Relaxed structures: Ba3Al on amorphous HfSiO4

The learned potential PET-MAD made the oxide and the electrode by melting and quenching. DFT then relaxed the atoms toward forces of 0.1 eV/Å.

A periodic stack of oxide and electrode (Al6Ba18Hf19O76Si19), relaxed in r2SCAN:
138
Lattice="10.5 0 0 0 10.5 0 0 0 26.3084" pbc="T T T"
Hf 3.712 8.145 0.087
O 7.701 7.643 0.4
O 0.748 0.924 0.466
Si 9.988 1.933 0.492
O 6.872 2.753 0.721
O 0.5 6.898 0.888
O 6.176 9.813 1.076
O 2.283 9.402 1.194
Hf 0.227 8.847 1.297
Si 7.399 8.829 1.441
O 8.821 9.66 1.624
O 6.077 5.278 1.725
Hf 6.006 1.235 1.78
O 4.092 7.061 1.771
O 9.061 5.148 1.868
O 9.361 2.142 1.985
Si 10.34 6.087 2.129
O 4.031 1.23 2.222
Hf 7.461 3.985 2.279
Si 4.776 5.849 2.544
O 9.784 7.493 2.918
O 7.193 8.109 2.915
Hf 2.537 0.018 3.007
O 0.549 10.085 2.965
O 3.641 4.728 3.065
O 1.016 5.566 3.061
O 5.858 2.873 3.194
Hf 9.268 0.532 3.311
O 7.261 0.747 3.253
Hf 3.806 2.764 3.694
Si 8.493 7.964 3.846
O 5.445 6.237 3.991
O 3.923 9.374 3.977
O 7.836 4.244 4.349
O 8.921 9.317 4.581
Hf 2.053 5.268 4.69
O 9.696 1.513 4.981
O 0.295 4.092 5.04
O 8.42 6.82 5.006
O 1.897 0.242 5.096
O 2.512 7.435 5.076
O 4.313 1.504 5.313
Si 3.733 8.469 5.288
Hf 1.011 2.175 5.504
Si 7.925 5.355 5.486
Ba 6.982 1.873 5.609
Si 5.15 6.063 5.559
O 3.912 5.114 5.891
O 4.954 7.628 6.033
Si 3.186 0.612 6.092
O 6.507 5.506 6.288
Ba 0.311 8.357 6.262
Si 0.012 4.552 6.591
O 1.054 5.783 6.641
O 3.603 9.597 6.562
O 8.919 4.928 6.734
O 2.373 1.548 7.128
O 0.405 3.212 7.391
Ba 3.191 4.078 8.336
Ba 5.05 8.58 8.714
Ba 0.564 1.086 9.284
Ba 7.828 4.929 9.364
Al 4.862 5.948 11.057
Ba 5.522 2.208 11.468
Ba 0.947 5.88 11.673
Al 2.01 2.553 11.915
Al 9.608 2.636 11.933
Ba 7.986 9.255 11.917
Ba 3.284 8.956 12.63
Al 0.369 0.529 12.922
Al 3.839 4.729 13.268
Ba 7.455 4.769 13.508
Al 8.61 1.362 14.395
Ba 0.93 3.495 15.109
Ba 9.652 8.359 15.498
Ba 5.267 1.926 15.558
Ba 5.404 7.006 16.271
O 7.853 7.691 17.327
Ba 10.03 0.625 18.474
Ba 8.537 4.785 18.81
Si 7.577 8.156 18.827
O 7.653 9.776 19.066
Ba 3.118 3.509 19.319
O 6.132 7.57 19.321
O 8.727 7.414 19.816
O 0.222 9.194 20.222
O 4.97 0.133 20.369
O 3.139 6.276 20.382
O 5.97 4.709 20.451
O 6.715 2.162 20.647
Hf 6.954 0.162 20.722
Hf 5.098 6.471 20.654
Si 9.989 7.868 20.748
O 0.49 6.606 20.864
O 9.005 0.606 21.269
O 2.503 10.296 21.314
Si 6.74 3.591 21.405
O 8.347 3.976 21.361
O 1.775 4.386 21.423
Si 3.893 0.577 21.478
O 3.458 2.17 21.5
Si 1.901 6.003 21.452
O 7 9.035 21.88
Hf 0.659 10.238 21.997
Hf 9.474 2.384 22.065
O 9.518 8.348 22.274
O 5.047 6.519 22.535
Hf 2.068 2.93 22.829
O 4.692 0.301 22.905
O 6.122 3.552 22.879
O 2.221 6.558 22.936
Si 8.025 8.554 23.018
O 0.006 3.49 23.537
O 1.45 9.147 23.527
O 8.021 1.855 23.631
O 10.304 0.674 23.738
O 7.704 7.15 23.704
O 3.176 4.068 23.917
Hf 4.1 5.772 24.136
O 2.659 1.34 24.168
O 8.12 9.713 24.157
Si 8.828 0.637 24.401
Si 4.202 0.744 24.386
Hf 1.178 7.404 24.652
Hf 6.633 3.102 24.772
O 10.456 5.804 24.797
Si 9.903 4.322 24.855
O 8.249 4.477 24.967
O 5.264 1.678 25.135
O 5.661 4.832 25.132
O 5.259 7.349 25.26
Hf 1.687 10.232 25.296
Hf 7.016 6.408 25.36
O 3.828 10.005 25.372
O 2.827 6.554 25.486
O 0.047 8.977 25.64
O 8.815 1.151 25.926
O 10.326 3.37 26.119

A periodic stack of oxide and electrode (Al6Ba18Hf19O76Si19), relaxed in r2SCAN:
138
Lattice="10.5 0 0 0 10.5 0 0 0 26.4603" pbc="T T T"
O 3.933 5.088 0.045
O 2.213 10.326 0.005
O 8.563 0.703 0.301
O 1.301 4.247 0.315
O 4.965 0.518 0.649
O 3.388 2.546 0.826
Si 2.839 4.103 0.804
O 7.229 8.479 0.821
Hf 1.015 9.068 0.854
Hf 5.44 9.084 1.149
Hf 8.408 7.017 1.341
O 9.59 2.803 1.518
Si 9.337 1.21 1.623
O 0.255 0.442 1.832
O 9.429 5.235 1.804
O 5.678 3.57 2.047
O 6.848 6.031 2.187
O 9.926 8.171 2.257
Hf 4.783 1.762 2.369
O 2.924 4.468 2.409
O 4.469 7.986 2.507
O 6.056 0.022 2.791
O 2.15 9.231 2.761
O 8.453 1.058 2.989
Si 6.354 4.702 2.97
Hf 9.599 3.935 3.288
Hf 1.574 0.699 3.503
Si 3.377 8.482 3.541
O 1.112 2.713 3.618
Si 1.986 4.138 3.65
Si 7.375 0.045 3.719
O 0.757 5.2 3.726
O 7.681 4.117 3.76
Si 9.683 8.678 3.808
O 8.066 9.059 3.83
O 5.146 2.141 4.305
O 5.378 5.102 4.277
O 0.033 9.905 4.364
O 2.723 7.36 4.561
O 4.111 9.518 4.586
O 9.738 7.408 4.833
O 2.852 4.262 5.019
O 7.141 0.467 5.27
O 9.773 4.111 5.421
O 2.176 0.514 5.477
Si 4.349 4.734 5.468
Hf 0.171 5.927 5.722
Si 3.431 10.102 5.937
Hf 5.747 1.727 6.067
Si 2.959 7.198 6.177
O 4.197 6.141 6.345
O 4.948 3.665 6.533
Ba 7.487 4.841 6.466
Ba 0.117 1.868 6.721
O 3.139 8.705 6.812
O 4.446 0.439 6.884
O 1.673 6.519 6.882
Ba 8.273 8.976 6.91
Ba 4.114 3.833 9.24
Ba 3.38 9.748 9.459
Ba 0.414 6.165 9.62
Al 10.317 10.047 9.597
Al 1.221 1.954 9.985
Ba 8.104 2.34 10.441
Ba 7.466 8.497 11.183
Al 3.475 1.674 11.878
Al 1.654 3.633 12.001
Ba 0.125 0.366 12.914
Ba 4.102 5.415 13.819
Ba 10.105 5.624 13.784
Ba 5.885 1.02 14.348
Al 2.564 2.317 14.4
Ba 2.375 9.413 15.945
Al 1.678 5.826 16.622
Ba 10.143 2.79 16.822
Ba 3.754 3.082 17.52
Ba 9.055 7.136 17.749
Ba 4.057 7.029 18.954
O 10.403 8.625 19.336
O 0.063 0.911 19.401
Ba 6.28 0.246 19.906
O 10.102 3.465 19.9
O 4.785 2.561 20.215
O 9.633 6.101 20.198
Si 10.293 9.998 20.201
O 2.065 2.395 20.334
Si 0.435 2.165 20.436
O 7.586 4.294 20.444
Si 9.157 4.621 20.672
O 8.797 9.906 20.892
Hf 0.508 7.473 21.043
Si 3.489 2.007 21.071
O 2.545 7.798 21.107
O 4.697 5.6 21.224
O 3.625 0.421 21.305
O 0.906 9.626 21.332
Hf 5.837 4.052 21.375
O 10.389 1.61 21.832
O 1.257 5.826 22.109
O 9.479 4.481 22.258
O 3.747 2.901 22.424
O 6.722 0.18 22.451
Hf 3.334 6.437 22.533
Hf 2.78 9.447 22.48
O 7.194 7.681 22.605
O 4.599 8.21 22.822
Hf 8.386 9.288 22.754
O 9.963 7.946 22.855
O 1.269 3.388 22.962
Si 0.406 4.734 22.978
O 6.35 4.114 23.214
O 1.728 0.085 23.66
Hf 0.51 1.585 23.724
Si 5.971 7.817 23.659
Si 6.088 0.214 23.942
Si 3.197 3.339 23.94
O 2.145 7.755 23.852
O 3.152 4.967 23.987
O 4.498 0.295 24.117
O 9.199 0.262 24.053
O 6.578 9.185 24.448
O 0.128 5.271 24.475
O 5.702 6.498 24.603
O 6.942 1.308 24.831
O 2.203 2.335 24.798
Hf 0.253 7.418 24.822
O 4.542 2.975 24.868
O 9.609 2.462 25.115
Hf 5.948 4.472 25.104
Si 8.521 1.214 25.224
Hf 3.418 6.82 25.431
Hf 3.528 1.053 25.793
O 10.208 8.987 25.844
O 7.674 4.229 25.932
O 9.277 6.478 26.09
O 4.406 8.351 26.106
Hf 9.739 4.407 26.348
O 1.64 7.342 26.426

A periodic stack of oxide and electrode (Al6Ba18Hf19O76Si19), relaxed in r2SCAN:
138
Lattice="10.5 0 0 0 10.5 0 0 0 26.3234" pbc="T T T"
O 8.417 4.494 0.186
O 5.331 9.549 0.291
O 3.295 5.46 0.427
Hf 0.929 2.345 0.614
O 7.866 9.476 1.036
O 9.473 1.954 1.077
Hf 10.011 5.948 1.055
Si 1.939 8.549 1.128
O 1.054 7.212 1.205
O 5.637 7.059 1.4
Si 5.019 8.571 1.544
O 3.438 8.169 1.76
O 7.141 2.621 1.954
Hf 4.252 5.807 2.001
O 8.69 6.941 1.992
O 1.258 9.693 2.084
O 1.999 2.405 2.256
O 4.523 3.601 2.356
O 10.456 4.615 2.587
Si 6.076 3.359 2.91
Hf 7.865 8.563 2.858
O 5.756 9.111 2.872
O 4.183 1.009 2.998
Si 3.401 2.394 2.99
O 6.588 4.889 3.16
Hf 8.704 1.743 3.276
O 7.581 0.2 3.53
Si 0.461 9.883 3.49
O 10.446 0.897 3.622
O 9.707 8.879 3.693
O 3.482 6.232 3.81
Si 10.498 4.929 4.145
O 5.991 2.446 4.211
Hf 5.623 0.252 4.281
O 7.274 7.134 4.394
O 3.175 3.025 4.469
Si 7.404 5.529 4.472
O 0.895 6.273 4.528
O 9.011 5.28 4.678
O 1.445 9.603 4.757
O 4.187 9.429 4.942
O 8.41 2.535 5.03
Si 2.456 6.34 5.041
O 0.669 3.736 5.05
Si 2.208 3.573 5.63
Si 2.762 9.318 5.642
O 6.646 4.92 5.763
O 2.687 5.079 6.038
O 2.626 7.675 5.973
O 5.552 0.98 6.241
Ba 9.589 7.792 6.16
Hf 6.552 2.887 6.273
Ba 5.542 7.583 6.328
O 2.174 2.561 6.868
Ba 10.03 1.861 7.04
O 2.776 10.193 6.995
Hf 3.882 1.507 7.347
O 5.002 3.184 7.497
Ba 2.021 9.176 9.409
Ba 5.454 4.723 9.521
Ba 7.108 0.049 9.568
Al 10.302 0.791 11.158
Ba 2.695 2.513 11.19
Ba 8.962 3.952 11.226
Al 5.943 2.273 12.096
Al 8.103 0.824 12.771
Ba 9.718 8.313 12.905
Ba 4.506 9.677 12.855
Al 7.268 2.856 14.334
Ba 5.204 5.651 14.256
Al 4.492 2.255 14.431
Ba 0.531 1.845 14.525
Ba 7.104 10.293 15.978
Ba 8.769 5.255 16.551
Al 5.776 3.136 16.653
Ba 1.351 8.29 17.587
O 0.221 6.119 17.949
Ba 2.516 3.428 18.623
Ba 5.697 6.234 19.066
O 8.496 5.83 19.412
Si 10.213 6.024 19.525
Ba 6.983 2.235 19.83
O 10.328 7.84 19.791
O 5.746 9.794 20.306
O 3.042 0.186 20.388
O 8.43 9.625 20.399
O 1.411 2.337 20.756
O 0.509 10.22 20.826
O 3.792 8.14 20.934
Si 9.927 8.995 20.863
Si 4.201 9.697 20.989
O 6.578 4.524 21.075
Si 7.061 9.091 21.068
Si 1.697 0.815 21.157
O 6.979 7.468 21.246
Hf 8.256 5.577 21.484
Hf 0.772 4.594 21.585
O 9.155 3.533 21.688
O 2.898 4.907 21.67
O 1.186 6.642 21.838
Hf 4.791 4.137 22.002
O 5.259 2.226 22.206
O 9.622 8.372 22.334
O 7.658 1.434 22.36
Hf 3.093 6.918 22.463
O 4.392 10.194 22.523
O 6.815 9.471 22.638
O 4.941 6.099 22.68
O 2.031 0.838 22.829
Si 8.838 2.393 22.806
O 9.897 5.482 23.018
O 10.107 1.448 23.064
O 1.841 8.681 23.22
Hf 5.984 0.794 23.314
Hf 6.164 7.604 23.425
O 7.37 5.989 23.535
O 1.306 3.403 23.61
Hf 0.334 7.33 23.558
Si 1.029 1.816 23.728
O 4.286 8.155 24.03
O 4.056 3.77 24.173
O 2.069 6.276 24.221
O 8.478 3.073 24.292
Hf 3.091 9.743 24.288
Hf 8.731 5.157 24.628
O 4.364 1.046 24.683
O 7.011 8.378 25.047
O 1.076 1.253 25.239
Hf 2.395 4.602 25.17
O 7.142 0.578 25.287
Si 4.361 2.578 25.29
O 9.856 6.655 25.354
O 5.827 2.88 25.898
O 2.243 9.19 26.006
Si 6.925 9.624 26.07
O 3.027 2.76 26.19
Hf 7.784 2.549 26.29
O 0.687 4.186 26.258

A periodic stack of oxide and electrode (Al6Ba18Hf19O76Si19), relaxed in r2SCAN:
138
Lattice="10.5 0 0 0 10.5 0 0 0 26.4546" pbc="T T T"
O 5.245 5.992 0.077
Si 6.105 7.321 0.149
O 8.785 2.688 0.23
Si 10.214 1.977 0.327
Hf 4.331 2.05 0.433
O 3.36 0.014 0.511
O 10.063 0.319 0.469
Hf 3.425 5.418 0.549
O 9.367 6.186 0.741
O 6.197 2.437 0.812
Si 7.609 3.03 1.309
Hf 0.496 6.837 1.329
O 1.501 5.165 1.48
O 9.391 8.672 1.462
O 1.385 9.04 1.532
O 0.458 2.366 1.702
O 7.549 4.561 1.693
O 6.645 7.492 1.711
Si 2.945 9.628 1.847
Si 10.439 9.858 1.78
O 3.474 2.281 2.139
O 3.964 8.421 2.103
Hf 8.211 6.266 2.486
O 8.069 2.054 2.618
Hf 2.003 3.45 2.61
O 3.749 5.101 2.554
O 6.312 10.452 2.893
O 10.354 0.073 3.17
O 10.206 6.643 3.199
O 2.771 10.449 3.215
Hf 5.632 8.546 3.307
Si 6.942 1.265 3.579
O 10.389 3.978 3.74
Hf 10.188 1.999 3.786
Si 3.796 5.675 4.092
O 7.592 8.127 4.053
O 5.937 2.345 4.169
O 7.665 5.372 4.16
O 4.985 6.796 4.242
O 2.396 6.392 4.56
O 7.969 0.885 4.84
Hf 0.561 5.488 4.824
O 4.543 9.415 4.846
Si 3.255 10.414 4.774
O 4.128 4.426 5.116
O 3.646 1.383 5.35
Hf 2.233 2.95 5.601
Si 8.041 8.263 5.612
O 0.418 1.74 5.701
Si 7.813 5.407 5.74
O 2.067 9.87 5.758
O 9.578 8.606 5.942
Hf 5.368 2.983 5.975
O 9.385 5.284 6.105
O 7.406 6.91 6.337
O 7.071 9.405 6.336
Si 7.535 0.484 6.399
Hf 0.173 10.278 6.397
O 6.904 4.272 6.472
O 1.306 4.439 6.509
Ba 4.832 7.658 6.74
O 6.347 1.413 6.956
O 8.914 0.623 7.218
O 3.797 3.035 7.272
Ba 9.497 3.213 7.679
Ba 3.149 0.767 8.382
Ba 2.717 4.691 8.832
Ba 6.254 0.997 10.729
Ba 10.48 0.527 11.509
Al 3.289 2.439 11.829
Ba 5.836 4.959 11.855
Ba 0.219 4.377 12.164
Ba 3.681 9.232 12.858
Al 7.79 2.327 13.346
Al 5.088 1.982 13.868
Al 1.962 1.744 14.064
Al 9.905 1.895 14.763
Ba 3.181 4.888 15.012
Ba 7.208 9.938 15.195
Ba 8.585 5.239 15.262
Ba 0.907 9.374 15.933
Al 3.718 1.092 15.986
Ba 6.351 2.752 17.338
Ba 0.797 2.614 18.128
Si 9.764 10.005 18.842
O 10.346 8.39 19.208
Ba 4.111 10.284 19.308
Ba 3.58 5.646 19.537
Ba 8.649 6.026 19.621
O 8.391 9.955 19.803
O 0.225 0.521 19.875
O 6.548 1.343 20.001
O 4.682 3.135 20.023
Si 0.843 8.023 20.447
O 2.178 8.929 20.476
O 0.959 6.44 20.625
O 1.913 3.859 20.688
Si 7.313 0.088 20.787
Si 5.969 2.648 20.877
O 6.148 9.413 20.961
O 7.137 3.742 21.128
O 2.808 1.08 21.274
Hf 1.156 0.095 21.536
Hf 3.329 2.973 21.817
O 0.079 8.729 21.774
Hf 0.65 4.832 21.967
O 4.135 4.879 22.041
O 5.208 7.291 22.132
O 7.692 0.605 22.244
O 5.299 2.132 22.282
Si 6.174 8.576 22.399
O 9.192 5.868 22.531
O 7.713 8.221 22.728
Hf 7.938 4.252 22.911
Si 4.892 5.917 23.013
O 0.453 1.034 23.118
Hf 9.603 7.688 23.19
O 1.967 3.187 23.309
O 10.011 3.572 23.302
O 6.328 5.357 23.472
O 1.051 6.626 23.518
O 5.483 9.573 23.493
Si 0.587 2.47 23.846
Hf 6.591 1.119 23.905
O 7.446 2.822 24.116
O 3.746 6.349 24.121
O 2.604 8.729 24.259
Si 2.314 7.123 24.432
O 9.943 8.566 24.893
O 4.757 1.124 24.991
Hf 4.137 9.705 25.079
O 7.568 0.095 25.277
O 0.581 2.283 25.455
O 7.412 7.548 25.69
O 2.103 6.792 26.044
Hf 8.54 9.123 26.056
O 3.519 3.687 26.184
O 5.156 8.57 26.193

A periodic stack of oxide and electrode (Al6Ba18Hf19O76Si19), relaxed in r2SCAN:
138
Lattice="10.5 0 0 0 10.5 0 0 0 26.1262" pbc="T T T"
O 5.204 2.82 0.044
O 1.282 9.802 0.107
O 10.029 3.029 0.158
O 6.606 5.049 0.229
O 4.09 8.375 0.424
Si 5.544 4.102 0.925
O 9.264 0.162 0.999
O 4.061 4.829 1.101
O 9.053 5.874 1.407
O 7.317 7.702 1.514
Hf 9.842 2.011 1.781
Si 1.41 9.838 1.75
O 2.63 6.589 1.865
Hf 7.572 9.608 1.871
Hf 0.451 6.288 2.017
Si 4.337 8.975 1.992
O 5.637 9.951 2.071
O 2.956 9.783 2.213
O 1.528 4.387 2.26
Si 2.978 5.063 2.346
O 0.587 8.534 2.281
O 0.937 0.815 2.36
O 7.983 2.026 2.438
O 6.023 3.745 2.419
O 4.524 7.82 3.093
Hf 8.103 6.58 3.2
Si 7.225 3.158 3.34
O 8.483 8.875 3.546
O 10.332 2.791 3.669
O 3.771 4.755 3.707
O 8.171 4.427 3.792
O 3.255 1.771 3.999
O 1.062 6.505 4.152
Hf 10.348 8.149 4.23
Hf 1.351 1.661 4.32
O 6.533 2.308 4.547
Hf 10.305 4.842 4.48
O 1.162 9.987 4.538
O 6.54 6.918 4.833
Hf 4.777 7.505 5.005
O 4.543 9.866 5.037
Hf 4.808 1.584 5.114
O 9.175 6.569 5.077
O 1.747 3.877 5.244
Si 3.284 4.48 5.254
O 3.574 5.986 5.87
O 4.255 3.371 5.987
Si 1.098 10.007 6.175
O 0.873 1.123 6.322
O 0.066 8.798 6.481
Si 4.183 9.795 6.64
O 2.541 9.614 6.887
O 4.805 8.346 7.008
O 4.676 0.786 7.08
Ba 7.973 7.35 7.133
Ba 2.01 7.032 7.726
Ba 10.486 2.993 7.986
Ba 5.13 3.042 8.589
Al 8.44 5.164 9.909
Ba 5.258 6.677 11.116
Ba 1.213 5.156 11.306
Ba 1.489 10.076 12.034
Ba 8.668 2.888 12.696
Ba 8.813 6.985 13.008
Ba 3.976 2.916 13.315
Ba 6.083 10.044 13.81
Al 5.903 5.711 14.448
Ba 2.494 6.836 15.165
Al 2.874 10.48 15.277
Al 6.761 2.958 15.472
Ba 9.648 10.441 16.185
Al 4.849 1.381 16.326
Al 4.931 4.644 16.743
Ba 1.825 2.729 17.24
Ba 8.436 5.487 17.217
Ba 5.38 8.289 17.293
O 9.583 9.592 18.673
O 7.601 7.622 19.022
Hf 3.686 5.318 19.231
Ba 6.08 2.627 19.27
O 4.667 7.14 19.522
Si 8.921 8.408 19.59
O 1.506 1.58 19.666
Hf 10.167 0.775 19.832
O 3.298 3.389 19.8
O 10.067 7.305 19.941
O 7.736 4.747 20.016
O 9.098 2.436 20.112
O 1.997 6.234 20.172
Hf 6.309 6.336 20.39
Si 2.7 2.125 20.625
O 10.339 4.756 20.598
Si 8.949 3.943 20.729
Si 0.498 6.243 20.781
O 3.939 1.055 20.884
O 8.539 9.441 20.861
O 5.962 9.451 21.503
O 0.56 10.432 21.451
Ba 3.151 8.129 21.573
O 7.55 7.27 21.804
Si 7.424 8.849 21.91
O 6.663 1.892 21.97
O 2.114 2.415 22.119
O 5.046 6.458 22.103
O 8.551 3.744 22.319
O 0.597 6.707 22.329
Hf 5.18 0.625 22.368
O 3.362 4.57 22.624
Si 7.14 3.09 22.983
Si 0.742 10.451 23.038
O 6.041 4.264 23.059
Si 4.753 5.269 23.146
Si 2.289 3.546 23.28
O 7.67 9.497 23.436
O 2.355 10.376 23.378
O 0.818 4.115 23.555
O 0.117 9.063 23.692
O 4.793 1.83 23.824
O 10.319 0.966 23.973
O 5.06 9.665 24.104
Hf 0.329 7.034 24.312
O 7.807 2.66 24.374
Hf 9.632 3.58 24.467
O 2.429 7.763 24.453
O 9.225 5.544 24.632
Si 6.512 9.097 24.621
O 4.391 5.695 24.654
O 2.821 3.088 24.758
O 6.568 7.541 24.869
Hf 3.058 9.675 25.134
Si 4.085 2.169 25.224
Hf 9.384 9.977 25.19
O 9.409 8.002 25.528
O 7.307 9.901 25.808
O 1.179 6.129 25.919
O 3.549 0.866 25.972
Hf 3.171 6.55 25.951
Hf 7.904 6.473 25.966

A periodic stack of oxide and electrode (Al6Ba18Hf19O76Si19), relaxed in r2SCAN:
138
Lattice="10.5 0 0 0 10.5 0 0 0 26.3611" pbc="T T T"
O 3.433 5.576 0.005
Si 3.822 3.993 0.134
O 7.274 5.278 0.145
O 5.385 3.548 0.166
Si 6.461 6.693 0.23
Si 2.965 9.82 0.17
Si 7.001 3.685 0.338
O 3.292 8.241 0.276
O 7.415 7.897 0.638
O 6.848 0.194 0.78
O 0.284 6.47 0.764
Si 10.424 10.4 0.813
O 4.068 0.267 0.878
Si 3.648 6.825 1.04
O 1.588 10.141 1.071
O 5.242 6.699 1.333
O 9.642 9.218 1.521
O 3.235 3.498 1.558
Si 5.469 0.328 1.696
O 7.754 3.225 1.672
O 0.404 3.875 1.734
O 10.37 1.225 1.757
Hf 7.76 9.145 2.171
O 2.683 6.597 2.314
Hf 0.725 5.617 2.542
O 5.594 9.456 2.568
O 5.523 1.551 2.692
Hf 9.433 2.959 2.666
Hf 1.519 0.763 3.072
Si 3.306 3.579 3.156
O 8.229 0.259 3.403
O 2.971 2.035 3.656
O 9.639 4.783 3.723
O 7.312 7.933 3.667
O 4.785 3.776 3.806
O 2.262 4.631 3.792
O 0.29 1.96 4.148
O 5.085 6.461 4.253
O 1.46 9.88 4.292
O 0.895 6.93 4.364
Hf 5.083 8.59 4.395
O 8.288 2.691 4.475
Hf 4.943 1.639 4.627
Hf 3.058 6.649 4.557
Si 8.084 1.069 4.773
O 4.076 10.409 5.02
Si 7.593 7.462 5.197
O 7.465 5.835 5.321
Hf 5.498 4.822 5.449
O 6.643 0.881 5.462
O 9.093 7.976 5.503
Hf 8.995 4.455 5.65
Si 0.05 7.281 5.732
Si 0.074 1.684 5.777
O 9.253 0.724 5.888
O 3.532 8.113 5.903
O 6.385 8.116 6.049
O 4.831 2.888 6.189
Hf 2.374 9.755 6.216
O 3.845 5.481 6.273
O 1.436 1.114 6.392
O 10.29 3.111 6.481
O 10.198 5.872 6.474
O 0.903 8.329 6.64
Ba 2.382 3.567 7.292
Ba 6.457 1.874 7.971
Ba 4.774 7.418 8.1
Al 3.165 10.412 9.131
Ba 0.16 8.45 9.183
Ba 10.365 2.217 11.5
Ba 3.832 2.655 11.562
Ba 5.845 9.69 11.587
Al 2.294 9.964 11.649
Ba 7.272 5.549 11.747
Ba 2.467 6.498 12.55
Al 9.788 4.772 13.976
Ba 9.88 9.217 14.117
Ba 7.061 2.434 14.218
Al 1.825 3.8 14.486
Al 4.296 4.413 14.729
Ba 3.024 0.345 14.992
Al 10.381 2.229 14.992
Ba 6.75 6.456 15.933
Ba 0.495 5.878 17.073
Ba 8.558 2.058 17.95
Ba 3.631 3.536 18.143
Si 8.29 5.594 19.056
O 9.271 4.235 19.294
O 9.346 6.859 19.706
O 10.265 1.674 19.938
Ba 1.648 10.109 19.982
O 2.283 2.285 20.144
O 7.068 5.615 20.259
Ba 6.918 8.554 20.277
Hf 0.45 3.716 20.398
O 4.265 3.862 20.833
O 8.078 0.606 20.939
O 6.488 2.631 21.242
Si 10.086 6.811 21.173
Si 9.55 1.251 21.329
O 1.029 7.593 21.31
Si 3.153 2.837 21.398
Hf 6.046 4.569 21.594
O 10.321 5.281 21.589
O 5.765 0.028 21.92
Si 6.85 1.223 21.875
O 9.47 2.687 22.086
O 1.949 3.734 22.115
O 9.055 7.737 22.092
O 10.352 0.134 22.151
O 3.644 1.722 22.473
O 2.258 9.728 22.62
O 4.875 5.751 22.799
O 6.677 7.646 22.87
Hf 2.117 7.66 23.003
O 7.35 4.535 23.123
Hf 4.149 10.412 23.206
O 7.534 1.511 23.356
Si 8.192 7.923 23.475
O 4.122 8.157 23.454
Si 5.335 7.051 23.612
Hf 8.643 3.374 23.815
Hf 0.767 0 23.962
O 1.702 5.945 24.035
O 0.747 1.966 24.089
Hf 1.548 3.769 24.077
O 8.139 9.419 24.074
O 0.719 8.303 24.303
O 8.725 6.893 24.57
O 5.488 0.099 24.681
O 10.179 4.459 24.678
O 2.664 10.327 25.026
Hf 7.309 0.408 25.095
Hf 0.041 6.485 25.215
O 5.726 6.913 25.156
O 3.048 3.332 25.254
O 7.669 2.691 25.534
O 10.015 0.121 25.644

A periodic stack of oxide and electrode (Al6Ba18Hf19O76Si19), relaxed in r2SCAN:
138
Lattice="10.5 0 0 0 10.5 0 0 0 26.1935" pbc="T T T"
Si 2.165 7.041 0.104
O 9.525 0.892 0.339
O 9.282 8.412 0.338
O 4.349 0.032 0.542
Hf 6.264 3.22 0.456
O 5.655 6.688 0.49
O 6.655 1.176 0.569
O 6.452 9.087 0.919
Hf 2.365 0.005 0.952
O 2.287 8.409 1.034
O 4.574 4.41 1.174
Si 5.792 0.016 1.311
O 9.246 6.166 1.465
O 2.464 6.128 1.556
Si 5.961 7.721 1.687
O 0.496 3.976 1.822
Si 9.626 0.845 1.93
Hf 2.474 3.903 1.887
O 0.654 0.319 2.238
O 7.049 3.925 2.292
O 2.66 1.954 2.401
O 8.69 10.142 2.509
Hf 9.308 4.343 2.575
O 7.213 7.369 2.63
O 4.658 8.012 2.59
Hf 8.979 8.157 2.571
O 9.232 2.209 2.713
O 5.708 0.183 2.908
Hf 2.634 7.565 2.989
O 2.883 9.615 3.288
O 0.583 7.999 3.371
Si 6.345 4.129 3.775
O 5.551 5.553 3.795
Hf 1.829 0.836 3.943
O 2.381 4.487 3.859
O 9.873 5.456 4.128
O 5.385 2.898 4.219
Hf 4.761 9.74 4.357
O 8.959 8.539 4.621
O 7.626 4.083 4.784
O 3.499 6.963 4.794
Ba 8.082 1.199 4.85
Si 0.066 8.549 4.875
O 1.089 2.403 5.009
Si 5.101 6.606 4.958
O 5.761 8.094 5.06
O 3.416 0.691 5.18
Si 1.93 3.798 5.233
O 0.655 10.019 5.176
O 5.848 0.313 5.677
Si 10.219 5.79 5.678
Hf 4.751 2.099 5.947
O 0.393 7.304 5.889
O 0.962 4.808 6.136
O 3.201 3.44 6.187
O 5.572 5.839 6.346
O 8.94 5.695 6.674
Hf 7.15 4.612 6.86
O 6.262 2.858 7.001
Ba 7.261 8.52 7.213
Ba 0.909 1.294 7.721
Ba 3.127 6.059 7.7
Ba 7.242 1.672 9.453
Ba 9.526 5.57 9.592
Al 4.826 8.33 9.976
Al 9.803 9.355 10.331
Al 2.215 3.924 10.359
Al 7.269 8.744 10.62
Ba 2.785 0.482 11.051
Ba 5.677 5.266 11.137
Ba 1.752 7.07 12.123
Al 0.494 3.488 12.216
Al 8.82 7.83 12.469
Ba 9.639 0.556 13.606
Ba 5.674 8.679 13.75
Ba 8.814 4.978 14.534
Ba 2.76 3.053 14.887
Ba 2.249 9.956 17.637
Ba 6.192 0.97 17.77
Ba 4.737 5.504 17.876
Si 3.138 2.627 18.182
Ba 10.168 3.16 18.916
O 4.672 3.126 19.005
O 2.157 2.103 19.575
O 3.225 8.963 20.023
O 5.167 0.622 20.17
O 7.419 2.65 20.448
O 1.741 6.723 20.568
O 4.423 6.583 20.671
Hf 5.423 2.529 20.755
Si 3.111 7.569 20.806
O 1.167 4.179 21.164
Ba 10.286 9.235 21.294
O 10.18 1.839 21.413
Hf 1.71 2.193 21.54
Hf 3.994 10.269 21.584
Si 1.137 5.664 21.715
O 8.041 10.477 21.844
O 3.799 1.872 21.873
O 4.784 4.266 21.857
Si 5.211 5.825 21.939
O 6.802 5.863 21.874
O 1.885 0.176 22.046
O 10.133 6.217 21.991
Hf 8.282 1.969 22.099
O 5.679 9.223 22.108
O 2.989 8.11 22.363
Si 7.171 9.347 22.648
O 8.134 8.045 22.671
O 6.227 2.028 22.961
Hf 8.438 6.047 22.99
O 2.059 5.838 23.06
O 8.576 3.887 23.277
O 4.642 6.511 23.305
O 2.285 2.889 23.565
Si 3.101 6.956 23.65
Hf 4.424 3.066 23.673
O 3.872 10.226 23.765
O 10.416 9.654 24.021
O 8.756 1.536 24.178
O 7.128 9.871 24.238
Hf 1.91 9.979 24.268
Hf 5.359 0.662 24.643
Si 8.994 3.085 24.672
O 2.358 7.986 24.735
O 0.056 3.331 24.926
O 8.743 6.311 24.928
Si 1.575 2.821 25.045
O 5.586 4.6 25.059
Hf 8.948 10.117 25.185
O 3.388 6.143 25.441
O 1.714 1.224 25.462
O 4.785 2.341 25.551
O 8.097 3.517 25.933
O 0.665 6.567 25.903
O 2.402 3.697 26.058
Si 4.744 5.479 26.13
Si 9.601 6.809 26.187
